Relaxed structures from a DFT study of these cases:
- MoO2Cl2 adsorbed on a full inhibitor layer of chlorotrimethylsilane (bound by SiMe3Cl → SiC3H9* + Cl*; 2.0 per nm²) on bare Mo(110)
- the reaction MoO2Cl2 → MoO2Cl* + Cl* at a full inhibitor layer of chlorotrimethylsilane (bound by SiMe3Cl → SiC3H9* + Cl*; 2.0 per nm²) on bare Mo(110)
- MoO2Cl2 adsorbed on a full inhibitor layer of chlorotrimethylsilane (bound by SiMe3Cl → SiC3H9* + Cl*; 2.0 per nm²), less one molecule per cell, on bare Mo(110)
- the reaction MoO2Cl2 → MoO2Cl* + Cl* at a full inhibitor layer of chlorotrimethylsilane (bound by SiMe3Cl → SiC3H9* + Cl*; 2.0 per nm²), less one molecule per cell, on bare Mo(110)

They can include metastable forms and reference structures, such as a clean host or a free molecule. Learned potentials proposed many of the starting structures, and made any amorphous part.

A slab (C9Cl5H27Mo89O2Si3), relaxed in r2SCAN+rVV10 with the first 44 atoms held:
135
Lattice="12.9631 0 0 -6.1003 11.8623 0 0 0 25" pbc="T T F"
Mo 6.482 0 6
Mo 9.15 0.539 6
Mo 11.819 1.078 6
Mo 1.525 1.618 6
Mo 4.194 2.157 6
Mo 6.863 2.696 6
Mo 9.532 3.235 6
Mo -0.762 3.774 6
Mo 1.906 4.314 6
Mo 4.575 4.853 6
Mo 7.244 5.392 6
Mo -3.05 5.931 6
Mo -0.381 6.47 6
Mo 2.288 7.01 6
Mo 4.957 7.549 6
Mo 7.625 8.088 6
Mo -2.669 8.627 6
Mo 0 9.166 6
Mo 2.669 9.706 6
Mo 5.338 10.245 6
Mo -4.957 10.784 6
Mo -2.288 11.323 6
Mo 0 0 8.223
Mo 2.669 0.539 8.223
Mo 5.338 1.078 8.223
Mo 8.007 1.618 8.223
Mo 10.676 2.157 8.223
Mo 0.381 2.696 8.223
Mo 3.05 3.235 8.223
Mo 5.719 3.774 8.223
Mo 8.388 4.314 8.223
Mo -1.906 4.853 8.223
Mo 0.763 5.392 8.223
Mo 3.431 5.931 8.223
Mo 6.1 6.47 8.223
Mo 8.769 7.01 8.223
Mo -1.525 7.549 8.223
Mo 1.144 8.088 8.223
Mo 3.813 8.627 8.223
Mo 6.482 9.166 8.223
Mo -3.813 9.706 8.223
Mo -1.144 10.245 8.223
Mo 1.525 10.784 8.223
Mo 4.194 11.323 8.223
Mo 6.865 2.683 10.441
Mo 9.526 3.248 10.441
Mo -0.775 3.773 10.435
Mo 4.596 4.838 10.443
Mo 7.245 5.391 10.443
Mo -0.402 6.496 10.432
Mo 0.006 9.159 10.432
Mo 9.159 0.546 10.482
Mo 11.828 1.078 10.455
Mo 1.537 1.633 10.459
Mo 4.223 2.133 10.455
Mo 1.915 4.303 10.453
Mo 9.893 5.925 10.451
Mo 2.311 7.016 10.456
Mo 4.965 7.566 10.47
Mo 7.623 8.075 10.466
Mo -2.681 8.641 10.478
Mo 2.669 9.717 10.472
Mo 5.35 10.244 10.467
Mo -4.936 10.773 10.451
Mo -2.272 11.343 10.45
Mo 0.383 11.85 10.491
Mo -0.018 0.048 12.547
Mo 0.699 5.373 12.519
Mo -1.58 7.508 12.529
Mo -3.804 9.715 12.536
Mo 8.056 1.661 12.608
Mo 10.735 2.205 12.585
Mo 3.071 3.219 12.626
Mo 5.708 3.881 12.594
Mo 8.333 4.315 12.586
Mo 3.433 6.005 12.622
Mo 6.053 6.535 12.615
Mo 1.498 10.737 12.577
Mo 2.659 0.547 12.695
Mo 5.338 1.043 12.664
Mo 0.393 2.728 12.7
Mo -1.911 4.831 12.688
Mo 8.769 7.005 12.725
Mo 1.151 8.114 12.682
Mo 3.846 8.742 12.675
Mo 6.509 9.184 12.714
Mo -1.12 10.221 12.703
Mo 4.176 11.362 12.705
O 1.881 6.415 13.912
H 1.694 0.933 14.539
H 2.853 8.994 14.531
Cl 8.454 0.005 14.582
Cl 11.534 0.729 14.551
H 6.019 1.853 14.6
Mo 1.782 4.382 14.634
H -0.957 5.022 14.571
H 8.833 7.922 14.646
Cl -0.518 8.411 14.555
H 7.133 10.07 14.553
O 0.585 3.051 14.729
Cl 4.323 4.111 14.737
Si 9.342 5.277 14.811
Si 5.381 8.018 14.82
Si -1.884 11.717 14.84
C 2.455 0.519 15.247
C 5.475 1.207 15.334
C -1.815 4.906 15.288
C 3.614 8.612 15.265
C 6.556 9.462 15.308
C 9.086 7.092 15.362
H -1.707 3.901 15.695
H 7.316 4.107 15.816
H -2.957 7.432 15.839
H 3.095 7.785 15.754
H 5.972 10.215 15.84
H -4.172 11.577 15.764
H 6.27 0.696 15.877
H 2.604 1.354 15.939
H 8.789 3.149 15.941
H 4.973 1.918 15.991
C 8.386 4.162 16.014
H -1.531 5.64 16.05
H 6.444 6.017 15.986
H 7.333 9.065 15.962
H 3.722 9.454 15.953
H 8.268 7.116 16.082
C 5.657 6.739 16.19
H -2.385 9.728 16.309
H 4.732 6.194 16.376
C -1.719 10.591 16.355
H -0.7 10.24 16.513
Cl 1.979 5.228 16.847
H 8.534 4.518 17.04
H 5.911 7.286 17.105
H -2.01 11.204 17.215

A slab (C9Cl5H27Mo89O2Si3), relaxed in r2SCAN+rVV10 with the first 44 atoms held:
135
Lattice="12.9631 0 0 -6.1003 11.8623 0 0 0 25" pbc="T T F"
Mo 6.482 0 6
Mo 9.15 0.539 6
Mo 11.819 1.078 6
Mo 1.525 1.618 6
Mo 4.194 2.157 6
Mo 6.863 2.696 6
Mo 9.532 3.235 6
Mo -0.762 3.774 6
Mo 1.906 4.314 6
Mo 4.575 4.853 6
Mo 7.244 5.392 6
Mo -3.05 5.931 6
Mo -0.381 6.47 6
Mo 2.288 7.01 6
Mo 4.957 7.549 6
Mo 7.625 8.088 6
Mo -2.669 8.627 6
Mo 0 9.166 6
Mo 2.669 9.706 6
Mo 5.338 10.245 6
Mo -4.957 10.784 6
Mo -2.288 11.323 6
Mo 0 0 8.223
Mo 2.669 0.539 8.223
Mo 5.338 1.078 8.223
Mo 8.007 1.618 8.223
Mo 10.676 2.157 8.223
Mo 0.381 2.696 8.223
Mo 3.05 3.235 8.223
Mo 5.719 3.774 8.223
Mo 8.388 4.314 8.223
Mo -1.906 4.853 8.223
Mo 0.763 5.392 8.223
Mo 3.431 5.931 8.223
Mo 6.1 6.47 8.223
Mo 8.769 7.01 8.223
Mo -1.525 7.549 8.223
Mo 1.144 8.088 8.223
Mo 3.813 8.627 8.223
Mo 6.482 9.166 8.223
Mo -3.813 9.706 8.223
Mo -1.144 10.245 8.223
Mo 1.525 10.784 8.223
Mo 4.194 11.323 8.223
Mo 9.147 0.531 10.449
Mo 6.862 2.697 10.4
Mo 9.518 3.217 10.45
Mo 1.921 4.327 10.445
Mo 4.596 4.846 10.427
Mo 7.626 8.077 10.448
Mo -2.699 8.627 10.443
Mo -0.02 9.194 10.441
Mo 5.349 10.224 10.446
Mo -2.293 11.347 10.446
Mo 6.479 0.007 10.452
Mo 11.81 1.074 10.492
Mo 1.524 1.631 10.457
Mo 4.193 2.169 10.456
Mo -0.768 3.757 10.474
Mo 7.242 5.398 10.465
Mo 9.91 5.91 10.462
Mo -0.402 6.493 10.458
Mo 2.281 7.012 10.503
Mo 4.959 7.555 10.509
Mo 2.653 9.701 10.471
Mo -4.955 10.783 10.456
Mo -3.8 9.688 12.493
Mo 12.924 0.019 12.572
Mo 5.366 1.067 12.578
Mo 7.996 1.58 12.575
Mo 0.459 2.79 12.604
Mo 3.027 3.222 12.615
Mo 5.726 3.787 12.579
Mo 8.347 4.266 12.583
Mo 6.2 6.468 12.591
Mo -1.546 7.504 12.575
Mo 1.058 8.184 12.628
Mo -1.201 10.281 12.631
Mo 1.541 10.741 12.649
Mo 4.124 11.248 12.601
Mo 2.679 0.58 12.66
Mo 10.692 2.118 12.713
Mo -1.986 4.711 12.693
Mo 0.73 5.407 12.692
Mo 3.457 5.87 12.663
Mo 8.796 6.984 12.699
Mo 3.958 8.617 12.734
Mo 6.465 9.199 12.733
O -0.099 6.974 13.964
O 3.552 7.233 14.253
H 7.643 10.079 14.385
Cl 9.354 0.877 14.566
Cl -0.489 1.648 14.568
Cl 4.268 4.045 14.635
H -0.964 4.613 14.564
Mo 1.778 6.642 14.636
H 8.897 7.894 14.62
H -1.396 9.254 14.568
H 1.789 0.548 14.652
Si 4.387 0.052 14.793
Si 9.37 5.248 14.802
Cl 1.427 9.496 14.853
Si 5.475 8.644 15.109
H 6.398 6.253 15.22
C 2.655 0.623 15.346
C -1.811 4.783 15.287
C 9.229 7.083 15.321
C 7.018 9.782 15.276
C -1.709 10.06 15.273
H -2.719 9.788 15.586
H 2.676 1.656 15.696
H -2.76 7.409 15.688
H 6.692 10.736 15.694
H 5.728 1.936 15.817
H -1.848 3.844 15.842
H 7.256 4.383 15.906
H -1.404 5.571 15.923
C 5.878 6.963 15.875
H 6.556 0.379 15.964
C 5.583 0.873 16.009
H 8.558 3.192 15.952
C 8.33 4.255 16.038
H 7.729 9.302 15.953
H 8.497 7.144 16.126
H -1.015 9.928 16.108
H 4.008 10.426 16.125
H 4.958 6.482 16.207
H -3.751 11.829 16.167
C 4.344 9.424 16.393
H 3.47 8.806 16.594
Cl 1.252 5.945 16.799
H 6.513 7.107 16.755
H 5.182 0.76 17.023
H 8.595 4.58 17.051
H 4.926 9.494 17.319

A slab (C9Cl5H27Mo89O2Si3), relaxed in r2SCAN+rVV10 with the first 44 atoms held:
135
Lattice="12.9631 0 0 -6.1003 11.8623 0 0 0 25" pbc="T T F"
Mo 6.482 0 6
Mo 9.15 0.539 6
Mo 11.819 1.078 6
Mo 1.525 1.618 6
Mo 4.194 2.157 6
Mo 6.863 2.696 6
Mo 9.532 3.235 6
Mo -0.762 3.774 6
Mo 1.906 4.314 6
Mo 4.575 4.853 6
Mo 7.244 5.392 6
Mo -3.05 5.931 6
Mo -0.381 6.47 6
Mo 2.288 7.01 6
Mo 4.957 7.549 6
Mo 7.625 8.088 6
Mo -2.669 8.627 6
Mo 0 9.166 6
Mo 2.669 9.706 6
Mo 5.338 10.245 6
Mo -4.957 10.784 6
Mo -2.288 11.323 6
Mo 0 0 8.223
Mo 2.669 0.539 8.223
Mo 5.338 1.078 8.223
Mo 8.007 1.618 8.223
Mo 10.676 2.157 8.223
Mo 0.381 2.696 8.223
Mo 3.05 3.235 8.223
Mo 5.719 3.774 8.223
Mo 8.388 4.314 8.223
Mo -1.906 4.853 8.223
Mo 0.763 5.392 8.223
Mo 3.431 5.931 8.223
Mo 6.1 6.47 8.223
Mo 8.769 7.01 8.223
Mo -1.525 7.549 8.223
Mo 1.144 8.088 8.223
Mo 3.813 8.627 8.223
Mo 6.482 9.166 8.223
Mo -3.813 9.706 8.223
Mo -1.144 10.245 8.223
Mo 1.525 10.784 8.223
Mo 4.194 11.323 8.223
Mo 9.52 3.254 10.445
Mo -0.774 3.77 10.433
Mo 1.907 4.3 10.44
Mo -0.404 6.492 10.429
Mo 0.008 9.156 10.43
Mo -4.922 10.782 10.435
Mo -2.273 11.335 10.45
Mo 9.159 0.552 10.487
Mo 11.829 1.08 10.458
Mo 1.533 1.629 10.459
Mo 4.221 2.123 10.454
Mo 6.863 2.689 10.453
Mo 4.599 4.839 10.459
Mo 7.228 5.403 10.472
Mo 9.895 5.925 10.452
Mo 2.317 7.021 10.452
Mo 4.957 7.565 10.473
Mo 7.621 8.072 10.46
Mo -2.681 8.636 10.474
Mo 2.677 9.722 10.472
Mo 5.352 10.254 10.455
Mo 0.386 11.851 10.493
Mo 0.699 5.375 12.502
Mo -1.57 7.51 12.53
Mo -3.834 9.705 12.545
Mo -0.007 0.031 12.568
Mo 5.348 1.016 12.646
Mo 8.062 1.666 12.614
Mo 10.752 2.209 12.587
Mo 3.079 3.2 12.599
Mo 5.697 3.835 12.597
Mo 8.356 4.303 12.601
Mo 3.386 6.006 12.601
Mo 6.493 9.203 12.598
Mo 1.499 10.733 12.576
Mo 2.648 0.526 12.695
Mo 0.405 2.744 12.718
Mo -1.907 4.84 12.692
Mo 6.051 6.516 12.704
Mo 8.769 7.014 12.71
Mo 1.169 8.124 12.668
Mo 3.853 8.747 12.699
Mo -1.127 10.216 12.695
Mo 4.193 11.361 12.726
O 1.862 6.395 13.934
H 1.75 1.066 14.535
Cl -0.489 8.42 14.545
H 2.803 8.81 14.538
Cl 11.572 0.74 14.558
Mo 1.87 4.419 14.644
H -0.94 5.049 14.571
H 8.779 7.935 14.645
Cl 2.401 11.861 14.559
O 0.631 3.117 14.733
H 6.097 5.689 14.696
H 6.074 1.68 14.756
Cl 4.253 3.727 14.793
Si 9.364 5.308 14.814
Si 5.443 8.277 14.826
Si -1.92 11.659 14.861
C 2.467 0.587 15.244
C -1.792 4.933 15.294
C 9.141 7.135 15.347
C 3.619 8.608 15.289
C 5.767 6.496 15.397
C 5.533 1.006 15.452
H -1.686 3.928 15.701
H -2.865 7.5 15.716
H 3.226 7.755 15.846
H 7.483 9.395 15.848
H -4.228 11.688 15.752
H 6.306 0.382 15.9
H 2.682 1.404 15.94
H 8.761 3.184 15.938
H 7.335 4.223 15.91
H 4.864 6.107 15.87
H 3.599 9.51 15.904
C 8.416 4.215 16.044
C 6.41 9.378 16.035
H 6.042 10.403 15.994
H -1.509 5.668 16.054
H 6.567 6.514 16.136
H 5.105 1.662 16.213
H 8.408 7.181 16.154
H -2.634 9.659 16.226
C -1.919 10.474 16.343
H -0.939 10.056 16.561
Cl 2.168 5.29 16.836
H 6.245 8.993 17.048
H 8.642 4.548 17.063
H -2.233 11.079 17.201

A slab (C9Cl3H27Mo88Si3), relaxed in r2SCAN+rVV10 with the first 44 atoms held:
130
Lattice="12.9631 0 0 -6.1003 11.8623 0 0 0 25" pbc="T T F"
Mo 6.482 0 6
Mo 9.15 0.539 6
Mo 11.819 1.078 6
Mo 1.525 1.618 6
Mo 4.194 2.157 6
Mo 6.863 2.696 6
Mo 9.532 3.235 6
Mo -0.762 3.774 6
Mo 1.906 4.314 6
Mo 4.575 4.853 6
Mo 7.244 5.392 6
Mo -3.05 5.931 6
Mo -0.381 6.47 6
Mo 2.288 7.01 6
Mo 4.957 7.549 6
Mo 7.625 8.088 6
Mo -2.669 8.627 6
Mo 0 9.166 6
Mo 2.669 9.706 6
Mo 5.338 10.245 6
Mo -4.957 10.784 6
Mo -2.288 11.323 6
Mo 0 0 8.223
Mo 2.669 0.539 8.223
Mo 5.338 1.078 8.223
Mo 8.007 1.618 8.223
Mo 10.676 2.157 8.223
Mo 0.381 2.696 8.223
Mo 3.05 3.235 8.223
Mo 5.719 3.774 8.223
Mo 8.388 4.314 8.223
Mo -1.906 4.853 8.223
Mo 0.763 5.392 8.223
Mo 3.431 5.931 8.223
Mo 6.1 6.47 8.223
Mo 8.769 7.01 8.223
Mo -1.525 7.549 8.223
Mo 1.144 8.088 8.223
Mo 3.813 8.627 8.223
Mo 6.482 9.166 8.223
Mo -3.813 9.706 8.223
Mo -1.144 10.245 8.223
Mo 1.525 10.784 8.223
Mo 4.194 11.323 8.223
Mo 4.184 2.141 10.446
Mo 6.858 2.717 10.438
Mo 9.519 3.25 10.449
Mo -0.402 6.463 10.447
Mo 0.007 9.172 10.446
Mo 5.347 10.233 10.444
Mo 9.149 0.552 10.458
Mo 11.819 1.065 10.457
Mo 1.525 1.61 10.473
Mo -0.758 3.766 10.462
Mo 1.901 4.309 10.454
Mo 4.579 4.858 10.469
Mo 7.245 5.412 10.472
Mo 9.908 5.927 10.463
Mo 2.286 7.016 10.464
Mo 4.959 7.548 10.463
Mo 7.621 8.068 10.462
Mo -2.673 8.627 10.472
Mo 2.679 9.715 10.456
Mo -4.945 10.775 10.454
Mo -2.277 11.33 10.464
Mo 0.391 11.856 10.473
Mo -1.499 7.564 12.535
Mo -3.84 9.698 12.531
Mo 5.332 1.101 12.585
Mo 8.057 1.63 12.624
Mo 10.701 2.176 12.595
Mo 0.402 2.688 12.597
Mo 3.016 3.237 12.61
Mo 5.74 3.752 12.551
Mo 8.394 4.297 12.607
Mo 0.776 5.376 12.598
Mo 3.451 5.944 12.582
Mo 1.128 8.096 12.554
Mo 6.465 9.176 12.613
Mo 1.48 10.753 12.603
Mo 4.152 11.312 12.601
Mo 6.785 11.838 12.6
Mo 2.685 0.54 12.7
Mo -1.881 4.843 12.688
Mo 6.095 6.467 12.709
Mo 8.78 7.005 12.708
Mo 3.799 8.632 12.684
Mo -1.118 10.25 12.715
H -0.853 4.764 14.54
H 2.751 8.683 14.528
Cl 8.664 0.029 14.575
H 1.719 0.301 14.594
Cl -0.706 1.575 14.579
Cl 2.402 4.837 14.593
H 6.071 5.553 14.649
H -1.151 9.309 14.642
H 8.796 7.907 14.671
Si 4.393 0.094 14.805
Si 9.464 5.307 14.804
Si 5.406 8.152 14.805
C 2.568 0.37 15.321
C -1.676 4.944 15.288
C 3.571 8.478 15.277
C 5.744 6.354 15.367
C 9.202 7.124 15.365
C -1.264 10.169 15.358
H -2.812 7.528 15.72
H 2.459 1.341 15.806
H 4.842 5.943 15.823
H 3.196 7.616 15.833
H 6.407 1.106 15.937
H 5.038 2.226 15.929
H -1.666 4.033 15.889
H 7.452 4.184 15.898
H -1.293 5.783 15.873
H 7.401 9.255 15.92
H 3.548 9.372 15.905
H -0.314 10.197 15.896
H 5.974 10.291 15.946
H 8.899 3.182 15.953
C 8.531 4.207 16.044
H -2.057 9.829 16.03
H -3.791 11.438 16.029
C 5.325 1.18 16.051
H 6.548 6.365 16.104
C 6.319 9.26 16.053
H 8.484 7.134 16.189
H 5.06 0.863 17.066
H 8.737 4.557 17.062
H 6.094 8.922 17.072

A slab (C9Cl5H27Mo89O2Si3, net moment 0.8 μB), relaxed in r2SCAN+rVV10 with the first 44 atoms held:
135
Lattice="12.9631 0 0 -6.1003 11.8623 0 0 0 25" pbc="T T F"
Mo 6.482 0 6
Mo 9.15 0.539 6
Mo 11.819 1.078 6
Mo 1.525 1.618 6
Mo 4.194 2.157 6
Mo 6.863 2.696 6
Mo 9.532 3.235 6
Mo -0.762 3.774 6
Mo 1.906 4.314 6
Mo 4.575 4.853 6
Mo 7.244 5.392 6
Mo -3.05 5.931 6
Mo -0.381 6.47 6
Mo 2.288 7.01 6
Mo 4.957 7.549 6
Mo 7.625 8.088 6
Mo -2.669 8.627 6
Mo 0 9.166 6
Mo 2.669 9.706 6
Mo 5.338 10.245 6
Mo -4.957 10.784 6
Mo -2.288 11.323 6
Mo 0 0 8.223
Mo 2.669 0.539 8.223
Mo 5.338 1.078 8.223
Mo 8.007 1.618 8.223
Mo 10.676 2.157 8.223
Mo 0.381 2.696 8.223
Mo 3.05 3.235 8.223
Mo 5.719 3.774 8.223
Mo 8.388 4.314 8.223
Mo -1.906 4.853 8.223
Mo 0.763 5.392 8.223
Mo 3.431 5.931 8.223
Mo 6.1 6.47 8.223
Mo 8.769 7.01 8.223
Mo -1.525 7.549 8.223
Mo 1.144 8.088 8.223
Mo 3.813 8.627 8.223
Mo 6.482 9.166 8.223
Mo -3.813 9.706 8.223
Mo -1.144 10.245 8.223
Mo 1.525 10.784 8.223
Mo 4.194 11.323 8.223
Mo 6.478 0.007 10.45
Mo 9.147 0.532 10.448
Mo 6.862 2.698 10.401
Mo 9.519 3.218 10.449
Mo 1.92 4.327 10.445
Mo 4.595 4.846 10.429
Mo 7.626 8.076 10.449
Mo -2.695 8.624 10.446
Mo -0.017 9.192 10.447
Mo 5.348 10.223 10.447
Mo -2.293 11.344 10.447
Mo 11.81 1.072 10.491
Mo 1.525 1.63 10.456
Mo 4.192 2.169 10.457
Mo -0.77 3.756 10.47
Mo 7.243 5.399 10.466
Mo 9.91 5.91 10.464
Mo -0.4 6.489 10.462
Mo 2.283 7.014 10.499
Mo 4.958 7.556 10.511
Mo 2.656 9.703 10.465
Mo -4.954 10.781 10.457
Mo -3.798 9.686 12.495
Mo 12.924 0.017 12.57
Mo 5.366 1.069 12.576
Mo 7.994 1.587 12.573
Mo 0.459 2.792 12.602
Mo 3.025 3.221 12.611
Mo 5.724 3.789 12.58
Mo 8.345 4.266 12.585
Mo 6.199 6.47 12.593
Mo -1.537 7.5 12.581
Mo 1.075 8.184 12.623
Mo -1.2 10.279 12.635
Mo 1.541 10.744 12.643
Mo 4.122 11.252 12.598
Mo 2.68 0.582 12.662
Mo 10.693 2.119 12.712
Mo -1.986 4.711 12.692
Mo 0.729 5.389 12.685
Mo 3.454 5.881 12.666
Mo 8.799 6.986 12.7
Mo 3.951 8.618 12.736
Mo 6.463 9.197 12.737
O -0.066 6.974 13.959
O 3.546 7.245 14.265
H 7.644 10.078 14.389
H 1.784 0.54 14.647
Cl 9.355 0.885 14.564
Cl -0.489 1.652 14.565
Cl 4.249 4.057 14.63
H -0.958 4.618 14.557
H 8.894 7.894 14.618
H -1.399 9.253 14.569
Mo 1.788 6.627 14.673
Si 4.384 0.052 14.792
Si 9.374 5.249 14.801
Cl 1.418 9.551 14.843
Si 5.479 8.641 15.115
H 6.403 6.252 15.243
C 2.65 0.62 15.341
C -1.803 4.792 15.282
C 9.228 7.084 15.318
C 7.021 9.781 15.281
C -1.705 10.061 15.276
H -2.712 9.789 15.596
H 2.668 1.653 15.691
H -2.762 7.413 15.687
H 6.697 10.735 15.7
H 5.673 1.957 15.837
H -1.835 3.857 15.844
H 6.556 0.427 15.947
H 7.267 4.38 15.912
H -1.395 5.585 15.912
C 5.881 6.965 15.892
C 5.568 0.886 16.01
H 8.572 3.193 15.96
C 8.342 4.256 16.043
H 7.736 9.301 15.955
H 8.494 7.142 16.123
H -1.004 9.932 16.105
H 4.014 10.431 16.121
H 4.96 6.486 16.226
H -3.754 11.825 16.163
C 4.343 9.428 16.391
H 3.464 8.815 16.588
Cl 1.267 5.893 16.823
H 6.512 7.115 16.774
H 5.18 0.739 17.024
H 8.608 4.585 17.054
H 4.92 9.494 17.321

A slab (C9Cl5H27Mo89O2Si3), relaxed in r2SCAN+rVV10 with the first 44 atoms held:
135
Lattice="12.9631 0 0 -6.1003 11.8623 0 0 0 25" pbc="T T F"
Mo 6.482 0 6
Mo 9.15 0.539 6
Mo 11.819 1.078 6
Mo 1.525 1.618 6
Mo 4.194 2.157 6
Mo 6.863 2.696 6
Mo 9.532 3.235 6
Mo -0.762 3.774 6
Mo 1.906 4.314 6
Mo 4.575 4.853 6
Mo 7.244 5.392 6
Mo -3.05 5.931 6
Mo -0.381 6.47 6
Mo 2.288 7.01 6
Mo 4.957 7.549 6
Mo 7.625 8.088 6
Mo -2.669 8.627 6
Mo 0 9.166 6
Mo 2.669 9.706 6
Mo 5.338 10.245 6
Mo -4.957 10.784 6
Mo -2.288 11.323 6
Mo 0 0 8.223
Mo 2.669 0.539 8.223
Mo 5.338 1.078 8.223
Mo 8.007 1.618 8.223
Mo 10.676 2.157 8.223
Mo 0.381 2.696 8.223
Mo 3.05 3.235 8.223
Mo 5.719 3.774 8.223
Mo 8.388 4.314 8.223
Mo -1.906 4.853 8.223
Mo 0.763 5.392 8.223
Mo 3.431 5.931 8.223
Mo 6.1 6.47 8.223
Mo 8.769 7.01 8.223
Mo -1.525 7.549 8.223
Mo 1.144 8.088 8.223
Mo 3.813 8.627 8.223
Mo 6.482 9.166 8.223
Mo -3.813 9.706 8.223
Mo -1.144 10.245 8.223
Mo 1.525 10.784 8.223
Mo 4.194 11.323 8.223
Mo 6.857 2.695 10.444
Mo 9.527 3.246 10.43
Mo -0.772 3.77 10.424
Mo 7.238 5.419 10.444
Mo 9.899 5.928 10.449
Mo -0.409 6.496 10.431
Mo 2.307 7.018 10.45
Mo 0.004 9.163 10.432
Mo -4.925 10.781 10.447
Mo 9.156 0.546 10.483
Mo 11.83 1.078 10.457
Mo 1.537 1.624 10.467
Mo 4.215 2.126 10.462
Mo 1.905 4.3 10.451
Mo 4.593 4.847 10.457
Mo 4.959 7.567 10.467
Mo 7.627 8.085 10.484
Mo -2.677 8.642 10.493
Mo 2.67 9.712 10.469
Mo 5.354 10.247 10.474
Mo -2.281 11.334 10.458
Mo 0.383 11.84 10.475
Mo 0.678 5.386 12.498
Mo -1.581 7.515 12.54
Mo -0.003 0.033 12.585
Mo 5.295 1.067 12.597
Mo 8.074 1.652 12.604
Mo 10.749 2.19 12.581
Mo 5.797 3.824 12.564
Mo 8.373 4.283 12.562
Mo 3.422 6.001 12.625
Mo 6.512 9.194 12.635
Mo -3.795 9.715 12.593
Mo 1.475 10.746 12.557
Mo 2.608 0.512 12.712
Mo 0.395 2.712 12.728
Mo 3.056 3.318 12.677
Mo -1.919 4.82 12.686
Mo 6.044 6.474 12.688
Mo 8.789 7.003 12.716
Mo 1.169 8.106 12.682
Mo 3.827 8.737 12.683
Mo -1.12 10.249 12.738
Mo 4.188 11.338 12.718
O 1.86 6.409 13.925
H 2.217 1.485 14.534
Cl 4.947 2.71 14.547
Cl 8.43 0.027 14.556
Cl 11.533 0.68 14.562
Mo 1.746 4.424 14.576
H -0.945 5.014 14.568
H 8.764 7.826 14.643
Cl -0.497 8.454 14.569
H 2.763 8.83 14.551
O 0.585 3.016 14.701
H 6.158 5.603 14.675
Si 9.335 5.181 14.801
Si 5.33 8.122 14.761
Si -2.358 11.141 15.017
H 7.186 9.85 15.124
C 2.51 0.708 15.282
C -1.806 4.869 15.276
C 9.05 6.985 15.335
C 3.545 8.514 15.297
C 5.674 6.351 15.355
H 5.975 0.49 15.522
H 1.566 0.32 15.667
H -1.672 3.865 15.678
H 4.748 5.879 15.687
C 6.412 9.351 15.723
H -2.994 7.338 15.795
H 3.099 7.645 15.784
H 8.755 3.055 15.941
H 7.335 4.101 15.937
H 2.975 1.342 16.044
H -1.564 5.608 16.046
H 3.58 9.368 15.976
C -0.778 11.614 15.975
C 8.418 4.088 16.05
H 8.252 7.013 16.077
H -3.993 9.473 16.076
H 5.779 10.144 16.123
H 6.368 6.39 16.197
H -0.186 10.719 16.173
C -3.043 9.938 16.31
H 6.92 8.848 16.551
H -2.319 9.164 16.56
Cl 2.609 4.962 16.696
H 4.976 0.147 16.937
H 8.666 4.425 17.063
H -3.189 10.554 17.205
